Relaxed crystal structures

NaNO (P21/c), relaxed in r2SCAN+rVV10:
{"group": "P2_1/c", "cell": {"a": 5.07, "b": 9.085, "c": 5.964, "beta": 98.77}, "sites": [["Na", "4e", 0.1804, 0.0648, 0.2812], ["Na", "4e", 0.2884, 0.7482, 0.9329], ["N", "4e", 0.2857, 0.1717, 0.8479], ["N", "4e", 0.4066, 0.0717, 0.755], ["O", "4e", 0.0277, 0.1528, 0.8655], ["O", "4e", 0.2713, 0.5491, 0.1766]]}

Na2N2O3 (P-1), relaxed in r2SCAN+rVV10:
{"group": "P-1", "cell": {"a": 5.865, "b": 5.225, "c": 6.006, "alpha": 85.39, "beta": 103.75, "gamma": 115.34}, "sites": [["Na", "1a", 0, 0, 0], ["Na", "1b", 0, 0, 0.5], ["Na", "2i", 0.6093, 0.2461, 0.233], ["N", "2i", 0.2442, 0.6053, 0.2553], ["N", "2i", 0.4393, 0.5852, 0.2081], ["O", "2i", 0.64, 0.8316, 0.1975], ["O", "2i", 0.2424, 0.8426, 0.3003], ["O", "2i", 0.039, 0.3703, 0.2553]]}

NaN5 (C2/c), relaxed in r2SCAN+rVV10:
{"group": "C2/c", "cell": {"a": 5.028, "b": 11.681, "c": 6.811, "beta": 118.33}, "sites": [["Na", "4e", 0, 0.1219, 0.25], ["N", "4e", 0, 0.9164, 0.25], ["N", "8f", 0.9006, 0.8502, 0.3578], ["N", "8f", 0.9378, 0.743, 0.3161]]}

NaNO (C2/m), relaxed in r2SCAN+rVV10:
{"group": "C2/m", "cell": {"a": 4.805, "b": 4.99, "c": 5.97, "beta": 108.15}, "sites": [["Na", "4i", 0.6605, 0, 0.2974], ["N", "4i", 0.1316, 0, 0.0642], ["O", "4i", 0.1575, 0, 0.2972]]}

NaWO2N (C2/c), relaxed in r2SCAN+rVV10:
{"group": "C2/c", "cell": {"a": 11.006, "b": 9.285, "c": 6.062, "beta": 109.28}, "sites": [["Na", "4e", 0, 0.9192, 0.25], ["Na", "4e", 0, 0.289, 0.25], ["W", "8f", 0.291, 0.0939, 0.2615], ["O", "8f", 0.1212, 0.1068, 0.1576], ["O", "8f", 0.3576, 0.2667, 0.3366], ["N", "8f", 0.3513, 0.0136, 0.0351]]}

Na6Tl(N3)7 (R-3), relaxed in r2SCAN+rVV10:
{"group": "R-3", "cell": {"a": 9.64, "c": 15.336}, "sites": [["Tl", "3a", 0, 0, 0], ["Na", "18f", 0.4381, 0.1429, 0.0002], ["N", "3b", 0, 0, 0.5], ["N", "6c", 0, 0, 0.4235], ["N", "18f", 0.2786, 0.2188, 0.9054], ["N", "18f", 0.2556, 0.208, 0.8299], ["N", "18f", 0.2321, 0.1969, 0.7544]]}

NaSi2N3 (Cmc21), relaxed in r2SCAN+rVV10:
{"group": "Cmc2_1", "cell": {"a": 9.445, "b": 5.48, "c": 4.867}, "sites": [["Na", "4a", 0, 0.3361, 0.935], ["Si", "8b", 0.1707, 0.8459, -0.0372], ["N", "8b", 0.2189, 0.8746, 0.3105], ["N", "4a", 0, 0.2275, 0.4194]]}
